Relaxed structures from a DFT study of a 5-layer stack of BN in Ab Bc Cb Ac Cb stacking; sites lettered from the bottom, anions in capitals

They can include metastable forms, forms that only their symmetry keeps from distorting, and reference structures, such as a clean host or a free molecule. Many lattices were held, and may come from another functional.

A free-standing sheet (5 B and 5 N atoms), relaxed in r2SCAN+rVV10:
10
Lattice="2.1632 -1.2489 0 2.1632 1.2489 0 0 0 27" pbc="T T F"
N 0 0 6.951
B 1.442 0 6.953
N 1.442 0 10.23
B 2.884 0 10.23
B 1.442 0 13.506
N 2.884 0 13.507
N 0 0 16.768
B 2.884 0 16.768
B 1.442 0 20.042
N 2.884 0 20.044

A free-standing sheet (5 B and 5 N atoms), relaxed in rev-vdW-DF2:
10
Lattice="2.1726 -1.2544 0 2.1726 1.2544 0 0 0 27" pbc="T T F"
N 0 0 6.956
B 1.448 0 6.957
N 1.448 0 10.229
B 2.897 0 10.23
B 1.448 0 13.508
N 2.897 0 13.509
N 0 0 16.768
B 2.897 0 16.768
B 1.448 0 20.037
N 2.897 0 20.038

A free-standing sheet (5 B and 5 N atoms), relaxed in optB86b-vdW:
10
Lattice="2.1739 -1.2551 0 2.1739 1.2551 0 0 0 27" pbc="T T F"
N 0 0 6.981
B 1.449 0 6.982
N 1.449 0 10.241
B 2.899 0 10.242
B 1.449 0 13.508
N 2.899 0 13.509
N 0 0 16.757
B 2.899 0 16.757
B 1.449 0 20.012
N 2.899 0 20.012

A free-standing sheet (5 B and 5 N atoms), relaxed in LDA:
10
Lattice="2.156 -1.2447 0 2.156 1.2447 0 0 0 27" pbc="T T F"
N 0 0 7.024
B 1.437 0 7.027
N 1.437 0 10.253
B 2.875 0 10.254
B 1.437 0 13.513
N 2.875 0 13.513
N 0 0 16.742
B 2.875 0 16.742
B 1.437 0 19.965
N 2.875 0 19.967
